Relaxed structures: P42/mnm CoF2(110) on Pnma SrZnO2(101)

2 cells of CoF2(110) on 1 of SrZnO2(101), with [001] along [010]; the film is strained by +4.9% and −2.9% in the plane and −1.6% along its normal. The learned potential PET-MAD placed the film on the substrate, for up to three pairs of terminations. DFT then relaxed up to 6 Å on each side of the interface, with the rest of the substrate held and the rest of the film rigid, and the same atoms of each slab alone.

The interface (24 Co, 48 F, 32 O, 16 Sr and 16 Zn atoms), relaxed in r2SCAN+rVV10:
136
Lattice="3.3329 0 0 0 12.7135 0 0 0 53.76" pbc="T T F"
Zn 2.499 7.335 7.341
O 0.833 8.261 7.723
Sr 2.501 0.733 7.877
O 2.497 5.578 7.903
O 0.834 2.609 8.219
O 0.833 11.755 8.243
Zn 2.501 3.741 8.313
Sr 2.499 9.907 8.872
Sr 0.833 6.048 9.687
Zn 0.834 12.215 10.201
O 2.5 0.562 10.397
O 2.498 4.25 10.374
O 2.5 7.744 10.725
O 0.832 10.414 10.86
Sr 0.833 2.432 10.961
Zn 0.834 8.497 11.448
Zn 2.5 4.743 12.245
Sr 2.5 10.814 12.772
O 2.5 2.812 12.854
O 0.833 5.503 12.994
O 0.833 8.905 13.37
O 0.833 12.672 13.41
Zn 2.5 1.01 13.588
Sr 2.5 7.107 14.127
Sr 0.833 3.444 14.752
Zn 0.833 9.541 15.292
O 2.5 1.647 15.51
O 2.5 10.593 15.47
O 2.5 5.049 15.886
O 0.833 7.739 16.026
Sr 0.833 12.451 16.108
Zn 0.833 5.808 16.634
Zn 2.5 2.105 17.401
Sr 2.5 8.176 17.927
O 2.5 0.174 18.009
O 0.833 2.865 18.149
O 0.833 6.267 18.525
O 0.833 10.034 18.565
Zn 2.5 11.086 18.743
Sr 2.5 4.469 19.283
Sr 0.833 0.806 19.907
Zn 0.833 6.903 20.447
O 2.5 7.955 20.625
O 2.5 11.722 20.665
O 2.5 2.411 21.041
O 0.833 5.101 21.181
Sr 0.833 9.813 21.263
Zn 0.834 3.177 21.777
Zn 2.499 12.181 22.548
Sr 2.503 5.516 23.064
O 0.833 0.307 23.178
O 2.5 10.277 23.176
O 0.837 7.415 23.583
O 0.837 3.586 23.708
Zn 2.503 8.463 23.828
Sr 2.5 1.865 24.257
Sr 0.834 10.782 25.115
O 2.513 5.325 25.597
Zn 0.846 4.24 25.732
O 2.504 8.957 25.791
O 2.494 12.64 25.868
Sr 0.84 7.198 26.113
Zn 0.825 0.619 26.586
O 0.854 2.537 26.716
F 0.876 5.527 27.913
F 0.832 11.572 27.86
F 2.531 7.625 28.557
F 2.504 1.14 28.726
Co 0.883 2.518 28.654
Co 0.848 8.837 29.028
Co 2.503 11.918 29.039
F 2.553 3.673 29.084
Co 2.544 5.609 29.065
F 2.508 9.948 29.24
F 0.882 5.858 30.295
F 0.839 12.018 30.27
F 0.877 2.355 30.82
F 0.859 8.658 30.97
Co 2.537 2.388 32.083
F 2.541 4.346 32.124
F 2.522 0.445 32.234
Co 0.874 5.558 32.228
Co 2.528 8.74 32.249
F 2.52 10.689 32.185
Co 0.854 11.949 32.222
F 2.538 6.801 32.302
F 0.864 2.412 33.472
F 0.864 8.769 33.472
F 0.863 5.59 34.167
F 0.863 11.946 34.167
F 2.53 1.173 35.43
Co 0.863 2.412 35.432
F 2.53 3.651 35.434
Co 2.53 5.591 35.432
F 2.53 7.53 35.43
Co 0.863 8.769 35.432
F 2.53 10.008 35.434
Co 2.53 11.947 35.432
F 0.864 5.591 36.696
F 0.864 11.947 36.696
F 0.863 2.411 37.391
F 0.863 8.768 37.391
F 2.53 0.473 38.658
Co 2.53 2.412 38.656
F 2.53 4.352 38.654
Co 0.863 5.59 38.656
F 2.53 6.829 38.658
Co 2.53 8.769 38.656
F 2.53 10.708 38.654
Co 0.863 11.947 38.656
F 0.864 2.412 39.92
F 0.864 8.769 39.92
F 0.863 5.59 40.615
F 0.863 11.946 40.615
Co 2.532 5.59 41.838
Co 2.532 11.947 41.838
F 2.53 1.166 41.877
Co 0.863 2.412 41.924
F 2.53 3.657 41.873
F 2.53 7.522 41.877
Co 0.863 8.769 41.924
F 2.53 10.014 41.873
F 0.866 5.588 43.127
F 0.866 11.945 43.127
F 0.862 2.419 43.878
F 0.862 8.776 43.878
Co 0.872 5.595 45.058
Co 0.872 11.951 45.058
F 2.536 0.412 45.257
Co 2.545 2.415 45.334
F 2.538 4.42 45.268
F 2.536 6.768 45.257
Co 2.545 8.772 45.334
F 2.538 10.777 45.268
F 0.879 2.412 46.395
F 0.879 8.769 46.395

The strained slab of P42/mnm CoF2(110) alone (24 Co and 48 F atoms), relaxed in r2SCAN+rVV10:
72
Lattice="3.3329 0 0 0 12.7135 0 0 0 32" pbc="T T F"
F 0.867 5.58 6.668
F 0.867 11.92 6.668
F 2.531 1.223 7.827
F 2.531 3.578 7.839
Co 2.533 5.577 7.765
F 2.535 7.579 7.826
F 2.535 9.935 7.837
Co 2.533 11.937 7.764
Co 0.864 2.401 7.981
Co 0.869 8.757 7.978
F 0.864 5.58 9.158
F 0.864 11.941 9.158
F 0.863 2.392 9.925
F 0.864 8.752 9.925
Co 0.862 5.574 11.124
F 2.529 10.697 11.149
Co 0.862 11.931 11.124
F 2.528 0.452 11.159
Co 2.529 2.395 11.2
F 2.528 4.339 11.152
F 2.529 6.808 11.158
Co 2.529 8.752 11.198
F 0.861 2.397 12.428
F 0.861 8.754 12.428
F 0.861 5.574 13.124
F 0.861 11.931 13.124
F 2.528 1.158 14.386
Co 0.861 2.397 14.388
F 2.527 3.636 14.39
Co 2.528 5.575 14.388
F 2.528 7.514 14.386
Co 0.861 8.753 14.388
F 2.527 9.992 14.39
Co 2.528 11.932 14.388
F 0.861 5.575 15.652
F 0.861 11.932 15.652
F 0.861 2.396 16.348
F 0.861 8.752 16.348
F 2.527 0.457 17.614
Co 2.528 2.397 17.612
F 2.528 4.336 17.611
Co 0.861 5.575 17.612
F 2.527 6.814 17.614
Co 2.528 8.754 17.612
F 2.528 10.693 17.611
Co 0.861 11.932 17.612
F 0.861 2.397 18.877
F 0.861 8.754 18.877
F 0.861 5.574 19.572
F 0.861 11.931 19.572
F 2.528 1.15 20.834
F 2.528 3.642 20.83
Co 2.53 5.574 20.794
F 2.528 7.507 20.834
F 2.528 9.998 20.83
Co 2.53 11.931 20.794
Co 0.861 2.397 20.881
Co 0.861 8.753 20.881
F 0.864 5.572 22.083
F 0.864 11.929 22.083
F 0.86 2.404 22.834
F 0.86 8.761 22.834
Co 0.869 5.579 24.014
Co 0.869 11.936 24.014
F 2.534 0.396 24.214
F 2.536 4.404 24.224
F 2.534 6.753 24.214
F 2.536 10.761 24.224
Co 2.542 2.4 24.291
Co 2.542 8.756 24.291
F 0.877 2.397 25.351
F 0.877 8.754 25.351

The interface (24 Co, 48 F, 32 O, 16 Sr and 16 Zn atoms), relaxed in r2SCAN+rVV10:
136
Lattice="3.3329 0 0 0 12.7135 0 0 0 51.84" pbc="T T F"
Sr 0.833 8.679 6.54
Zn 0.835 2.182 6.689
O 2.501 3.225 6.713
O 2.498 6.949 6.748
Sr 0.833 5.063 7.29
O 2.498 10.3 7.273
O 0.831 0.495 7.395
Zn 0.832 11.342 7.689
Zn 2.499 7.295 8.691
Sr 2.498 0.746 9.182
O 2.497 5.438 9.236
O 0.833 8.13 9.274
O 0.832 11.559 9.726
O 0.834 2.646 9.811
Zn 2.501 3.643 9.947
Sr 2.499 9.82 10.398
Sr 0.833 6.057 11.152
Zn 0.833 12.179 11.65
O 2.5 0.517 11.828
O 2.5 4.284 11.868
O 2.5 7.686 12.244
O 0.833 10.377 12.384
Sr 0.833 2.375 12.466
Zn 0.833 8.446 12.992
Zn 2.5 4.743 13.759
Sr 2.5 10.814 14.285
O 2.5 2.812 14.367
O 0.833 5.503 14.507
O 0.833 8.905 14.883
O 0.833 12.672 14.923
Zn 2.5 1.01 15.101
Sr 2.5 7.107 15.641
Sr 0.833 3.444 16.265
Zn 0.833 9.541 16.805
O 2.5 1.647 17.023
O 2.5 10.593 16.983
O 2.5 5.049 17.399
O 0.833 7.739 17.539
Sr 0.833 12.451 17.621
Zn 0.833 5.808 18.148
Zn 2.5 2.105 18.914
Sr 2.5 8.176 19.441
O 2.5 0.174 19.523
O 0.833 2.865 19.663
O 0.833 6.267 20.038
O 0.833 10.034 20.079
Zn 2.5 11.086 20.257
Sr 2.503 4.537 20.754
Sr 0.835 0.758 21.507
Zn 0.833 6.94 22.125
O 2.499 7.993 22.064
O 2.501 11.678 22.101
Sr 0.828 9.861 22.638
O 2.512 2.476 22.747
O 0.843 5.095 22.79
Zn 0.846 3.261 23.271
Zn 2.506 11.965 24.043
O 0.84 0.318 24.172
O 0.829 7.42 24.478
O 2.465 10.174 24.618
Zn 2.499 8.351 24.701
Sr 2.511 5.46 24.77
Sr 2.519 1.701 25.318
O 0.855 3.571 25.531
F 0.899 6.318 26.811
F 0.883 0.436 26.871
F 2.567 8.618 27.502
Co 0.879 3.585 27.565
Co 0.901 9.848 27.695
F 2.546 2.251 27.792
F 2.565 11.03 27.775
F 2.55 4.708 27.92
Co 2.563 6.664 27.97
Co 2.554 0.278 28.084
F 0.89 0.109 29.242
F 0.894 6.925 29.172
F 0.887 3.472 29.723
F 0.894 9.817 29.728
F 2.558 1.533 31.04
Co 2.556 3.491 30.981
F 2.557 5.45 31.009
Co 0.892 0.31 31.149
Co 0.892 6.674 31.112
Co 2.559 9.842 31.055
F 2.559 7.908 31.156
F 2.559 11.777 31.163
F 0.892 3.491 32.355
F 0.892 9.848 32.355
F 0.891 0.311 33.05
F 0.891 6.668 33.05
Co 2.558 0.313 34.315
F 2.558 2.252 34.313
Co 0.891 3.491 34.315
F 2.557 4.73 34.316
Co 2.558 6.669 34.315
F 2.558 8.609 34.313
Co 0.891 9.848 34.315
F 2.557 11.086 34.316
F 0.892 0.312 35.579
F 0.892 6.669 35.579
F 0.891 3.49 36.274
F 0.891 9.847 36.274
Co 0.891 0.312 37.538
F 2.557 1.551 37.54
Co 2.558 3.491 37.539
F 2.558 5.43 37.537
Co 0.891 6.669 37.538
F 2.557 7.908 37.54
Co 2.558 9.848 37.539
F 2.558 11.787 37.537
F 0.892 3.491 38.803
F 0.892 9.848 38.803
F 0.891 0.311 39.498
F 0.891 6.668 39.498
Co 2.56 0.312 40.721
Co 2.56 6.668 40.721
F 2.558 2.244 40.76
Co 0.891 3.491 40.807
F 2.558 4.736 40.756
F 2.558 8.601 40.76
Co 0.891 9.848 40.807
F 2.558 11.093 40.756
F 0.894 0.31 42.009
F 0.894 6.667 42.009
F 0.89 3.498 42.761
F 0.89 9.855 42.761
Co 0.899 0.317 43.94
Co 0.899 6.673 43.94
F 2.564 1.49 44.14
F 2.564 7.847 44.14
Co 2.572 3.494 44.217
F 2.566 5.498 44.151
Co 2.572 9.851 44.217
F 2.566 11.855 44.151
F 0.907 3.491 45.278
F 0.907 9.848 45.278
